Relaxed structures from a DFT study of these cases:
- MoCl5 adsorbed on a full inhibitor layer of trichloro(propyl)silane (bound by Si(nPr)Cl3 → SiC3H7* + 3 Cl*; 2.0 per nm²) on bare Mo(110)
- the reaction Mo-[C3H7Si]* + MoCl5 → Mo-MoCl4* + [C3H7Si]Cl at a full inhibitor layer of trichloro(propyl)silane (bound by Si(nPr)Cl3 → SiC3H7* + 3 Cl*; 2.0 per nm²) on bare Mo(110)
- MoCl5 adsorbed on a full inhibitor layer of trichloro(propyl)silane (bound by Si(nPr)Cl3 → SiC3H7* + 3 Cl*; 2.0 per nm²), less one molecule per cell, on bare Mo(110)
- the reaction MoCl5 → MoCl4* + Cl* at a full inhibitor layer of trichloro(propyl)silane (bound by Si(nPr)Cl3 → SiC3H7* + 3 Cl*; 2.0 per nm²), less one molecule per cell, on bare Mo(110)

They can include metastable forms and reference structures, such as a clean host or a free molecule. Learned potentials proposed many of the starting structures, and made any amorphous part.

A slab (C9Cl14H21Mo89Si3, net moment 2.8 μB), relaxed in r2SCAN+rVV10 with the first 44 atoms held:
136
Lattice="12.9631 0 0 -6.1003 11.8623 0 0 0 27.5" pbc="T T F"
Mo 6.482 0 6
Mo 9.15 0.539 6
Mo 11.819 1.078 6
Mo 1.525 1.618 6
Mo 4.194 2.157 6
Mo 6.863 2.696 6
Mo 9.532 3.235 6
Mo -0.762 3.774 6
Mo 1.906 4.314 6
Mo 4.575 4.853 6
Mo 7.244 5.392 6
Mo -3.05 5.931 6
Mo -0.381 6.47 6
Mo 2.288 7.01 6
Mo 4.957 7.549 6
Mo 7.625 8.088 6
Mo -2.669 8.627 6
Mo 0 9.166 6
Mo 2.669 9.706 6
Mo 5.338 10.245 6
Mo -4.957 10.784 6
Mo -2.288 11.323 6
Mo 0 0 8.223
Mo 2.669 0.539 8.223
Mo 5.338 1.078 8.223
Mo 8.007 1.618 8.223
Mo 10.676 2.157 8.223
Mo 0.381 2.696 8.223
Mo 3.05 3.235 8.223
Mo 5.719 3.774 8.223
Mo 8.388 4.314 8.223
Mo -1.906 4.853 8.223
Mo 0.763 5.392 8.223
Mo 3.431 5.931 8.223
Mo 6.1 6.47 8.223
Mo 8.769 7.01 8.223
Mo -1.525 7.549 8.223
Mo 1.144 8.088 8.223
Mo 3.813 8.627 8.223
Mo 6.482 9.166 8.223
Mo -3.813 9.706 8.223
Mo -1.144 10.245 8.223
Mo 1.525 10.784 8.223
Mo 4.194 11.323 8.223
Mo 9.173 0.506 10.435
Mo 11.815 1.09 10.4
Mo 6.875 2.671 10.418
Mo 9.541 3.232 10.429
Mo 4.579 4.861 10.395
Mo -0.392 6.458 10.447
Mo 2.278 7.027 10.426
Mo -2.662 8.627 10.371
Mo -0.022 9.2 10.429
Mo -4.96 10.788 10.403
Mo 1.536 1.62 10.469
Mo 4.171 2.151 10.494
Mo -0.758 3.797 10.498
Mo 1.903 4.315 10.458
Mo 7.258 5.388 10.467
Mo 9.91 5.921 10.472
Mo 4.973 7.553 10.497
Mo 7.606 8.08 10.489
Mo 2.688 9.72 10.453
Mo 5.337 10.235 10.537
Mo -2.281 11.335 10.525
Mo 0.362 11.85 10.457
Mo 8.007 1.66 12.504
Mo 1.17 8.077 12.49
Mo -0.034 0.131 12.614
Mo 2.589 0.482 12.615
Mo 10.629 2.201 12.65
Mo 0.374 2.693 12.561
Mo 5.704 3.794 12.563
Mo -1.946 4.818 12.639
Mo 3.432 5.903 12.571
Mo 8.803 7.026 12.553
Mo -1.516 7.536 12.621
Mo 6.577 9.227 12.622
Mo -3.752 9.599 12.604
Mo -1.136 10.164 12.629
Mo 4.178 11.404 12.621
Mo 3.125 3.203 12.689
Mo 8.286 4.306 12.698
Mo 1.523 10.794 12.656
Mo 0.823 5.463 12.817
Mo 6.057 6.477 12.804
Mo 5.448 1.12 12.874
Mo 3.708 8.59 12.85
Si 6.892 2.73 14.435
Si 2.286 7.01 14.437
Cl -4.988 10.713 14.439
Si 4.533 4.807 14.463
Cl -0.978 6.083 14.528
Cl 3.559 1.496 14.601
Cl 8.01 6.024 14.624
Cl 5.563 8.23 14.607
Cl -2.306 9.006 14.582
Cl 3.105 10.374 14.594
Cl -0.07 11.208 14.577
Cl 11.512 0.594 14.655
Cl 1.046 3.616 14.746
Cl 10.338 3.541 14.783
H 1.145 9.175 16.198
Mo -0.766 2.604 16.343
C 7.181 2.751 16.296
C 4.329 4.641 16.33
C 2.032 7.199 16.297
H -0.022 7.874 16.292
H 8.267 2.795 16.432
H 3.251 4.689 16.52
H 4.625 3.624 16.613
H 6.791 3.693 16.691
H 1.776 6.22 16.718
H 2.985 7.503 16.742
C 0.944 8.212 16.676
H 7.165 0.658 16.796
H 4.859 6.681 16.832
H 5.572 1.392 16.854
C 6.628 1.564 17.093
H 6.143 5.544 17.102
Cl 0.962 1.301 17.173
C 5.06 5.672 17.198
Cl 10.488 1.693 17.626
Cl -0.492 4.542 17.573
C 0.857 8.392 18.186
H 0.066 9.096 18.452
C 6.788 1.781 18.593
H 1.798 8.775 18.589
C 4.646 5.564 18.659
H 0.641 7.441 18.677
H 3.575 5.749 18.772
H 7.836 1.941 18.85
H 6.224 2.657 18.921
H 4.848 4.566 19.052
H 6.425 0.919 19.155
H 5.182 6.286 19.277

A slab (C9Cl14H21Mo89Si3, net moment 2.8 μB), relaxed in r2SCAN+rVV10 with the first 44 atoms held:
136
Lattice="12.9631 0 0 -6.1003 11.8623 0 0 0 27.5" pbc="T T F"
Mo 6.482 0 6
Mo 9.15 0.539 6
Mo 11.819 1.078 6
Mo 1.525 1.618 6
Mo 4.194 2.157 6
Mo 6.863 2.696 6
Mo 9.532 3.235 6
Mo -0.762 3.774 6
Mo 1.906 4.314 6
Mo 4.575 4.853 6
Mo 7.244 5.392 6
Mo -3.05 5.931 6
Mo -0.381 6.47 6
Mo 2.288 7.01 6
Mo 4.957 7.549 6
Mo 7.625 8.088 6
Mo -2.669 8.627 6
Mo 0 9.166 6
Mo 2.669 9.706 6
Mo 5.338 10.245 6
Mo -4.957 10.784 6
Mo -2.288 11.323 6
Mo 0 0 8.223
Mo 2.669 0.539 8.223
Mo 5.338 1.078 8.223
Mo 8.007 1.618 8.223
Mo 10.676 2.157 8.223
Mo 0.381 2.696 8.223
Mo 3.05 3.235 8.223
Mo 5.719 3.774 8.223
Mo 8.388 4.314 8.223
Mo -1.906 4.853 8.223
Mo 0.763 5.392 8.223
Mo 3.431 5.931 8.223
Mo 6.1 6.47 8.223
Mo 8.769 7.01 8.223
Mo -1.525 7.549 8.223
Mo 1.144 8.088 8.223
Mo 3.813 8.627 8.223
Mo 6.482 9.166 8.223
Mo -3.813 9.706 8.223
Mo -1.144 10.245 8.223
Mo 1.525 10.784 8.223
Mo 4.194 11.323 8.223
Mo 9.165 0.503 10.43
Mo 11.813 1.08 10.4
Mo 6.875 2.672 10.417
Mo 9.548 3.225 10.433
Mo 4.58 4.863 10.394
Mo -0.393 6.454 10.442
Mo 2.276 7.026 10.428
Mo -2.669 8.624 10.386
Mo -0.025 9.199 10.432
Mo -4.956 10.791 10.406
Mo 1.533 1.613 10.481
Mo 4.176 2.157 10.491
Mo -0.752 3.794 10.494
Mo 1.905 4.315 10.458
Mo 7.261 5.388 10.468
Mo 9.911 5.92 10.476
Mo 4.972 7.554 10.489
Mo 7.607 8.076 10.474
Mo 2.684 9.722 10.461
Mo 5.33 10.244 10.523
Mo -2.284 11.336 10.533
Mo 0.361 11.851 10.455
Mo 8.004 1.662 12.503
Mo 1.158 8.068 12.496
Mo 2.609 0.497 12.632
Mo 10.627 2.195 12.613
Mo 0.361 2.673 12.556
Mo 5.711 3.801 12.56
Mo -1.944 4.814 12.641
Mo 3.435 5.91 12.572
Mo 8.789 7.034 12.556
Mo -1.501 7.522 12.621
Mo 6.546 9.208 12.575
Mo -3.82 9.61 12.61
Mo -1.137 10.156 12.625
Mo 4.198 11.417 12.638
Mo -0.036 0.084 12.66
Mo 3.131 3.209 12.689
Mo 8.295 4.301 12.7
Mo 1.507 10.795 12.656
Mo 0.817 5.455 12.816
Mo 6.045 6.482 12.796
Mo 5.45 1.121 12.877
Mo 3.694 8.592 12.853
Si 6.896 2.738 14.436
Si 2.281 7.003 14.441
Si 4.545 4.82 14.462
Cl -0.985 6.066 14.543
Cl -4.683 11.026 14.478
Cl 3.612 1.56 14.596
Cl 8.024 6.012 14.626
Cl 5.605 8.273 14.613
Cl -2.329 8.966 14.553
Cl 3.087 10.369 14.575
Cl -0.086 11.197 14.582
Cl 11.563 0.452 14.741
Cl 1.049 3.601 14.736
Cl 10.364 3.474 14.774
H 0.051 8.143 16.087
Mo -0.762 2.531 16.321
C 7.184 2.756 16.297
C 4.345 4.674 16.332
C 1.958 7.135 16.294
H 8.272 2.767 16.431
H 1.393 9.222 16.387
H 3.269 4.733 16.528
H 4.638 3.661 16.627
H 1.554 6.17 16.627
H 6.825 3.712 16.69
C 0.974 8.252 16.665
H 7.1 0.666 16.8
H 4.873 6.72 16.815
H 2.904 7.285 16.822
H 5.536 1.453 16.875
C 6.599 1.59 17.102
H 6.17 5.592 17.063
Cl 1.008 1.317 17.202
C 5.088 5.713 17.18
Cl 10.503 1.617 17.618
Cl -0.533 4.469 17.565
C 0.65 8.237 18.154
H 0.201 7.285 18.443
H -0.05 9.035 18.41
C 6.785 1.803 18.599
C 4.705 5.607 18.651
H 7.842 1.913 18.845
H 3.633 5.776 18.785
H 1.554 8.379 18.751
H 6.267 2.706 18.93
H 4.93 4.614 19.044
H 6.386 0.962 19.168
H 5.243 6.34 19.254

A slab (C9Cl9H21Mo88Si3), relaxed in r2SCAN+rVV10 with the first 44 atoms held:
130
Lattice="12.9631 0 0 -6.1003 11.8623 0 0 0 27.5" pbc="T T F"
Mo 6.482 0 6
Mo 9.15 0.539 6
Mo 11.819 1.078 6
Mo 1.525 1.618 6
Mo 4.194 2.157 6
Mo 6.863 2.696 6
Mo 9.532 3.235 6
Mo -0.762 3.774 6
Mo 1.906 4.314 6
Mo 4.575 4.853 6
Mo 7.244 5.392 6
Mo -3.05 5.931 6
Mo -0.381 6.47 6
Mo 2.288 7.01 6
Mo 4.957 7.549 6
Mo 7.625 8.088 6
Mo -2.669 8.627 6
Mo 0 9.166 6
Mo 2.669 9.706 6
Mo 5.338 10.245 6
Mo -4.957 10.784 6
Mo -2.288 11.323 6
Mo 0 0 8.223
Mo 2.669 0.539 8.223
Mo 5.338 1.078 8.223
Mo 8.007 1.618 8.223
Mo 10.676 2.157 8.223
Mo 0.381 2.696 8.223
Mo 3.05 3.235 8.223
Mo 5.719 3.774 8.223
Mo 8.388 4.314 8.223
Mo -1.906 4.853 8.223
Mo 0.763 5.392 8.223
Mo 3.431 5.931 8.223
Mo 6.1 6.47 8.223
Mo 8.769 7.01 8.223
Mo -1.525 7.549 8.223
Mo 1.144 8.088 8.223
Mo 3.813 8.627 8.223
Mo 6.482 9.166 8.223
Mo -3.813 9.706 8.223
Mo -1.144 10.245 8.223
Mo 1.525 10.784 8.223
Mo 4.194 11.323 8.223
Mo 9.169 0.5 10.433
Mo 11.817 1.097 10.416
Mo 1.534 1.608 10.448
Mo 6.873 2.671 10.427
Mo 9.541 3.272 10.439
Mo 4.574 4.851 10.387
Mo 9.898 5.929 10.449
Mo -0.39 6.434 10.438
Mo 2.278 7.036 10.426
Mo -2.659 8.613 10.411
Mo -0.016 9.205 10.433
Mo -4.957 10.782 10.422
Mo 4.175 2.153 10.484
Mo -0.748 3.779 10.452
Mo 1.897 4.315 10.451
Mo 7.251 5.392 10.45
Mo 4.976 7.548 10.495
Mo 7.614 8.102 10.47
Mo 2.691 9.718 10.477
Mo -2.281 11.325 10.529
Mo 0.364 11.849 10.48
Mo 5.339 10.237 10.552
Mo 8.039 1.661 12.517
Mo 10.654 2.144 12.547
Mo -1.504 7.56 12.549
Mo 1.111 8.045 12.521
Mo -0.016 0.133 12.642
Mo 2.597 0.528 12.598
Mo 0.372 2.76 12.577
Mo 5.736 3.82 12.579
Mo 3.409 5.879 12.576
Mo 8.782 6.939 12.568
Mo 6.564 9.184 12.644
Mo -3.754 9.611 12.644
Mo 3.103 3.179 12.657
Mo 8.357 4.254 12.692
Mo -1.908 4.862 12.722
Mo 0.792 5.459 12.689
Mo 6.041 6.516 12.668
Mo -1.149 10.188 12.665
Mo 1.533 10.775 12.663
Mo 4.194 11.396 12.666
Mo 5.463 1.139 12.861
Mo 3.692 8.567 12.877
Si 6.933 2.777 14.426
Si 4.519 4.803 14.445
Si 2.225 6.926 14.43
Cl -5.159 10.554 14.498
Cl 11.427 0.87 14.587
Cl 3.447 1.575 14.645
Cl -0.247 4.213 14.589
Cl 9.395 5.496 14.6
Cl 5.607 8.077 14.623
Cl -2.259 8.864 14.589
Cl 3.137 10.336 14.63
Cl -0.082 11.252 14.624
H 8.613 0.963 16.054
H 9.362 2.535 16.162
H -0.15 7.519 16.159
H 0.885 8.925 16.172
C 7.209 2.589 16.285
C 4.476 4.646 16.325
C 1.946 7.044 16.294
C 8.556 1.922 16.58
H 4.774 3.618 16.554
H 3.435 4.734 16.649
C 0.746 7.938 16.626
H 6.391 1.989 16.701
H 6.373 5.623 16.698
H 1.775 6.038 16.692
H 7.164 3.571 16.767
H 2.855 7.428 16.772
H 4.988 6.648 16.955
C 5.355 5.629 17.104
C 8.783 1.709 18.071
C 0.531 8.084 18.127
H 9.749 1.238 18.26
H -0.33 8.721 18.341
H 8.007 1.068 18.497
H 8.76 2.66 18.609
C 5.382 5.307 18.593
H 0.354 7.112 18.593
H 1.406 8.528 18.606
H 5.776 4.303 18.768
H 4.375 5.344 19.014
H 6.004 6.015 19.143

A slab (C9Cl14H21Mo89Si3, net moment 2.8 μB), relaxed in r2SCAN+rVV10 with the first 44 atoms held:
136
Lattice="12.9631 0 0 -6.1003 11.8623 0 0 0 27.5" pbc="T T F"
Mo 6.482 0 6
Mo 9.15 0.539 6
Mo 11.819 1.078 6
Mo 1.525 1.618 6
Mo 4.194 2.157 6
Mo 6.863 2.696 6
Mo 9.532 3.235 6
Mo -0.762 3.774 6
Mo 1.906 4.314 6
Mo 4.575 4.853 6
Mo 7.244 5.392 6
Mo -3.05 5.931 6
Mo -0.381 6.47 6
Mo 2.288 7.01 6
Mo 4.957 7.549 6
Mo 7.625 8.088 6
Mo -2.669 8.627 6
Mo 0 9.166 6
Mo 2.669 9.706 6
Mo 5.338 10.245 6
Mo -4.957 10.784 6
Mo -2.288 11.323 6
Mo 0 0 8.223
Mo 2.669 0.539 8.223
Mo 5.338 1.078 8.223
Mo 8.007 1.618 8.223
Mo 10.676 2.157 8.223
Mo 0.381 2.696 8.223
Mo 3.05 3.235 8.223
Mo 5.719 3.774 8.223
Mo 8.388 4.314 8.223
Mo -1.906 4.853 8.223
Mo 0.763 5.392 8.223
Mo 3.431 5.931 8.223
Mo 6.1 6.47 8.223
Mo 8.769 7.01 8.223
Mo -1.525 7.549 8.223
Mo 1.144 8.088 8.223
Mo 3.813 8.627 8.223
Mo 6.482 9.166 8.223
Mo -3.813 9.706 8.223
Mo -1.144 10.245 8.223
Mo 1.525 10.784 8.223
Mo 4.194 11.323 8.223
Mo 9.168 0.504 10.434
Mo 11.813 1.083 10.4
Mo 6.876 2.671 10.416
Mo 9.547 3.228 10.433
Mo 4.58 4.864 10.393
Mo -0.394 6.456 10.445
Mo 2.276 7.026 10.429
Mo -2.67 8.626 10.382
Mo -0.026 9.198 10.433
Mo -4.956 10.791 10.403
Mo 1.533 1.615 10.478
Mo 4.174 2.157 10.492
Mo -0.755 3.794 10.499
Mo 1.903 4.315 10.458
Mo 7.26 5.388 10.467
Mo 9.911 5.921 10.473
Mo 4.972 7.555 10.49
Mo 7.607 8.077 10.474
Mo 2.684 9.721 10.457
Mo 5.33 10.242 10.522
Mo -2.284 11.337 10.533
Mo 0.361 11.852 10.456
Mo 8.006 1.662 12.502
Mo 1.164 8.073 12.493
Mo -0.029 0.087 12.641
Mo 2.602 0.493 12.635
Mo 10.634 2.195 12.635
Mo 0.37 2.682 12.562
Mo 5.711 3.801 12.56
Mo -1.942 4.814 12.641
Mo 3.435 5.909 12.572
Mo 8.793 7.032 12.556
Mo -1.514 7.528 12.622
Mo 6.549 9.21 12.579
Mo -3.811 9.61 12.608
Mo -1.138 10.158 12.626
Mo 4.19 11.406 12.626
Mo 3.131 3.208 12.683
Mo 8.292 4.303 12.697
Mo 1.51 10.794 12.659
Mo 0.821 5.455 12.816
Mo 6.05 6.481 12.791
Mo 5.449 1.122 12.877
Mo 3.693 8.594 12.853
Si 6.896 2.736 14.435
Si 2.284 7.006 14.439
Si 4.545 4.818 14.459
Cl -0.979 6.077 14.537
Cl -4.722 11.002 14.476
Cl 3.602 1.554 14.597
Cl 8.024 6.018 14.627
Cl 5.602 8.269 14.612
Cl -2.326 8.975 14.56
Cl 3.095 10.373 14.582
Cl -0.084 11.201 14.581
Cl 11.534 0.521 14.689
Cl 1.043 3.612 14.748
Cl 10.353 3.509 14.781
H 0.04 8.108 16.126
Mo -0.771 2.571 16.33
C 7.183 2.757 16.296
C 4.343 4.671 16.329
C 1.973 7.144 16.294
H 8.27 2.792 16.431
H 1.367 9.223 16.354
H 3.266 4.734 16.523
H 4.63 3.656 16.623
H 1.585 6.178 16.638
H 6.801 3.703 16.69
C 0.979 8.251 16.669
H 7.149 0.665 16.798
H 4.882 6.714 16.813
H 2.923 7.311 16.81
H 5.564 1.413 16.862
C 6.622 1.576 17.096
H 6.169 5.578 17.069
Cl 0.975 1.311 17.188
C 5.088 5.705 17.18
Cl 10.487 1.655 17.616
Cl -0.525 4.503 17.577
C 0.705 8.267 18.169
H -0.008 9.052 18.428
H 0.293 7.311 18.497
C 6.792 1.793 18.595
C 4.696 5.604 18.648
H 1.624 8.449 18.73
H 7.843 1.94 18.847
H 3.626 5.781 18.777
H 6.241 2.677 18.924
H 4.912 4.609 19.043
H 6.42 0.937 19.161
H 5.237 6.333 19.254

A slab (C9Cl14H21Mo89Si3, net moment 1 μB), relaxed in r2SCAN+rVV10 with the first 44 atoms held:
136
Lattice="12.9631 0 0 -6.1003 11.8623 0 0 0 27.5" pbc="T T F"
Mo 6.482 0 6
Mo 9.15 0.539 6
Mo 11.819 1.078 6
Mo 1.525 1.618 6
Mo 4.194 2.157 6
Mo 6.863 2.696 6
Mo 9.532 3.235 6
Mo -0.762 3.774 6
Mo 1.906 4.314 6
Mo 4.575 4.853 6
Mo 7.244 5.392 6
Mo -3.05 5.931 6
Mo -0.381 6.47 6
Mo 2.288 7.01 6
Mo 4.957 7.549 6
Mo 7.625 8.088 6
Mo -2.669 8.627 6
Mo 0 9.166 6
Mo 2.669 9.706 6
Mo 5.338 10.245 6
Mo -4.957 10.784 6
Mo -2.288 11.323 6
Mo 0 0 8.223
Mo 2.669 0.539 8.223
Mo 5.338 1.078 8.223
Mo 8.007 1.618 8.223
Mo 10.676 2.157 8.223
Mo 0.381 2.696 8.223
Mo 3.05 3.235 8.223
Mo 5.719 3.774 8.223
Mo 8.388 4.314 8.223
Mo -1.906 4.853 8.223
Mo 0.763 5.392 8.223
Mo 3.431 5.931 8.223
Mo 6.1 6.47 8.223
Mo 8.769 7.01 8.223
Mo -1.525 7.549 8.223
Mo 1.144 8.088 8.223
Mo 3.813 8.627 8.223
Mo 6.482 9.166 8.223
Mo -3.813 9.706 8.223
Mo -1.144 10.245 8.223
Mo 1.525 10.784 8.223
Mo 4.194 11.323 8.223
Mo 6.847 2.694 10.37
Mo 4.563 4.877 10.378
Mo -0.371 6.444 10.423
Mo 2.292 7.038 10.393
Mo -2.654 8.594 10.407
Mo 0.01 9.172 10.437
Mo -4.958 10.793 10.446
Mo 6.462 0 10.469
Mo 9.141 0.511 10.453
Mo 11.795 1.093 10.461
Mo 1.508 1.604 10.507
Mo 4.158 2.134 10.482
Mo 9.525 3.236 10.474
Mo -0.766 3.759 10.466
Mo 1.896 4.297 10.463
Mo 7.278 5.419 10.503
Mo 9.911 5.92 10.473
Mo 5.009 7.56 10.46
Mo 7.639 8.101 10.507
Mo 2.67 9.697 10.453
Mo 5.356 10.245 10.473
Mo -2.295 11.316 10.472
Mo 0.796 5.451 12.521
Mo -1.536 7.614 12.494
Mo -3.733 9.623 12.541
Mo 12.84 0.057 12.577
Mo 5.402 1.106 12.637
Mo 7.99 1.599 12.619
Mo 10.714 2.112 12.636
Mo 3.101 3.342 12.608
Mo 5.707 3.788 12.572
Mo 8.362 4.221 12.623
Mo 3.406 5.98 12.564
Mo 6.027 6.43 12.642
Mo 3.804 8.599 12.585
Mo -1.165 10.289 12.621
Mo -1.918 4.816 12.679
Mo 1.129 8.068 12.667
Mo 6.567 9.204 12.727
Mo 1.413 10.709 12.742
Mo 4.039 11.254 12.694
Mo 2.638 0.499 12.786
Mo 0.372 2.758 12.788
Mo 8.815 6.968 12.873
Si 4.514 4.835 14.419
Cl -4.934 10.734 14.447
Cl 9.439 1.038 14.497
Si 6.723 2.747 14.452
Cl -0.657 1.46 14.624
Cl 2.249 2.278 14.601
Cl -0.194 4.591 14.583
Cl 9.429 5.178 14.605
Cl 7.02 7.457 14.631
Cl -2.738 8.325 14.574
Cl -1.73 11.813 14.59
Mo 2.511 9.091 14.793
Cl 4.807 9.788 14.755
Cl 0.629 7.655 15.07
Cl 1.116 10.93 15.189
C 6.955 2.471 16.306
C 4.226 4.762 16.274
H 7.034 1.385 16.435
H 3.23 5.191 16.442
H 9.078 2.867 16.479
H 4.15 3.705 16.554
H 6.027 2.765 16.807
H 6.275 5.158 16.832
H 8.075 4.233 16.892
H 5.234 6.555 16.901
C 8.152 3.148 16.987
C 5.273 5.486 17.12
Si 2.692 8.942 17.425
H -0.133 8.13 17.607
H 2.019 6.623 17.732
H -0.261 5.676 18.067
Cl 4.697 8.883 18.072
C 1.831 7.529 18.322
Cl 1.976 10.673 18.387
C 8.243 2.767 18.46
C 0.321 7.715 18.513
H 8.37 1.689 18.575
C 5.062 5.262 18.611
H 9.091 3.261 18.938
H 5.127 4.199 18.86
H 4.076 5.616 18.92
C -0.378 6.409 18.871
H 7.338 3.058 18.996
H -1.447 6.558 19.036
H 5.808 5.798 19.2
H 2.321 7.377 19.29
H 0.154 8.46 19.295
H 0.047 5.973 19.779

A slab (C6Cl13H14Mo89Si2, net moment 0.8 μB), relaxed in r2SCAN+rVV10 with the first 44 atoms held:
124
Lattice="12.9631 0 0 -6.1003 11.8623 0 0 0 27.5" pbc="T T F"
Mo 6.482 0 6
Mo 9.15 0.539 6
Mo 11.819 1.078 6
Mo 1.525 1.618 6
Mo 4.194 2.157 6
Mo 6.863 2.696 6
Mo 9.532 3.235 6
Mo -0.762 3.774 6
Mo 1.906 4.314 6
Mo 4.575 4.853 6
Mo 7.244 5.392 6
Mo -3.05 5.931 6
Mo -0.381 6.47 6
Mo 2.288 7.01 6
Mo 4.957 7.549 6
Mo 7.625 8.088 6
Mo -2.669 8.627 6
Mo 0 9.166 6
Mo 2.669 9.706 6
Mo 5.338 10.245 6
Mo -4.957 10.784 6
Mo -2.288 11.323 6
Mo 0 0 8.223
Mo 2.669 0.539 8.223
Mo 5.338 1.078 8.223
Mo 8.007 1.618 8.223
Mo 10.676 2.157 8.223
Mo 0.381 2.696 8.223
Mo 3.05 3.235 8.223
Mo 5.719 3.774 8.223
Mo 8.388 4.314 8.223
Mo -1.906 4.853 8.223
Mo 0.763 5.392 8.223
Mo 3.431 5.931 8.223
Mo 6.1 6.47 8.223
Mo 8.769 7.01 8.223
Mo -1.525 7.549 8.223
Mo 1.144 8.088 8.223
Mo 3.813 8.627 8.223
Mo 6.482 9.166 8.223
Mo -3.813 9.706 8.223
Mo -1.144 10.245 8.223
Mo 1.525 10.784 8.223
Mo 4.194 11.323 8.223
Mo 6.854 2.678 10.396
Mo 4.561 4.869 10.386
Mo -0.372 6.453 10.431
Mo 2.282 7.039 10.385
Mo 5.009 7.547 10.431
Mo -2.658 8.602 10.432
Mo 0.017 9.17 10.435
Mo 2.664 9.711 10.43
Mo 6.472 -0.001 10.461
Mo 9.154 0.524 10.472
Mo 11.814 1.09 10.461
Mo 1.512 1.608 10.496
Mo 4.167 2.145 10.466
Mo 9.525 3.237 10.471
Mo -0.778 3.753 10.497
Mo 1.89 4.299 10.455
Mo 7.282 5.415 10.501
Mo 9.91 5.929 10.475
Mo 7.632 8.111 10.527
Mo 5.34 10.248 10.468
Mo -4.957 10.785 10.456
Mo -2.286 11.313 10.451
Mo 0.8 5.47 12.529
Mo 3.411 5.955 12.532
Mo -1.505 7.626 12.517
Mo 5.379 1.077 12.645
Mo 7.997 1.59 12.632
Mo 3.098 3.338 12.61
Mo 5.706 3.789 12.595
Mo 8.339 4.263 12.581
Mo 3.792 8.598 12.574
Mo -3.74 9.7 12.59
Mo -1.159 10.282 12.602
Mo 6.779 11.833 12.595
Mo 2.688 0.566 12.691
Mo 10.637 2.094 12.69
Mo -1.936 4.857 12.673
Mo 6.001 6.43 12.654
Mo 1.147 8.081 12.671
Mo 6.504 9.148 12.725
Mo 1.488 10.775 12.676
Mo 4.168 11.185 12.683
Mo 0.391 2.756 12.761
Mo 8.818 6.974 12.881
Si 4.515 4.849 14.447
Cl -0.7 1.494 14.523
Si 6.503 2.624 14.491
Cl -5.159 10.538 14.507
Cl 2.238 2.235 14.591
Cl -0.21 4.607 14.573
Cl 9.377 5.184 14.61
Cl 6.965 7.476 14.623
Cl -2.733 8.296 14.577
Cl -1.72 11.729 14.617
Cl 9.25 1.895 14.736
Mo 2.905 9.187 14.839
Cl 1.005 7.676 15.107
Cl 1.295 10.894 15.103
Cl 4.514 10.923 15.183
C 6.567 2.289 16.346
C 3.966 4.787 16.255
H 3.096 5.455 16.252
H 6.72 1.208 16.437
H 3.568 3.776 16.404
Cl 4.009 8.066 16.523
H 5.541 2.47 16.693
H 8.583 2.721 16.987
H 7.526 4.099 17.081
C 7.57 3.02 17.249
H 5.441 6.071 17.188
C 4.892 5.156 17.411
H 5.635 4.378 17.542
H 3.377 6.122 18.622
C 7.326 2.698 18.719
C 4.112 5.321 18.709
H 7.428 1.625 18.899
H 6.323 2.991 19.038
H 3.579 4.402 18.963
H 8.045 3.215 19.357
H 4.778 5.563 19.54

A molecule (C3ClH7Si), relaxed in r2SCAN+rVV10:
12
C3ClH7Si
Si 0.859 1.549 1.266
C -1.24 -0.913 0.196
C -0.511 0.035 -0.748
C 0.884 0.387 -0.225
H -0.682 -1.843 0.321
H -2.236 -1.163 -0.172
H -1.358 -0.466 1.188
H -0.439 -0.418 -1.741
H -1.102 0.948 -0.876
H 1.463 0.945 -0.979
H 1.476 -0.512 -0.02
Cl 2.885 1.451 1.789
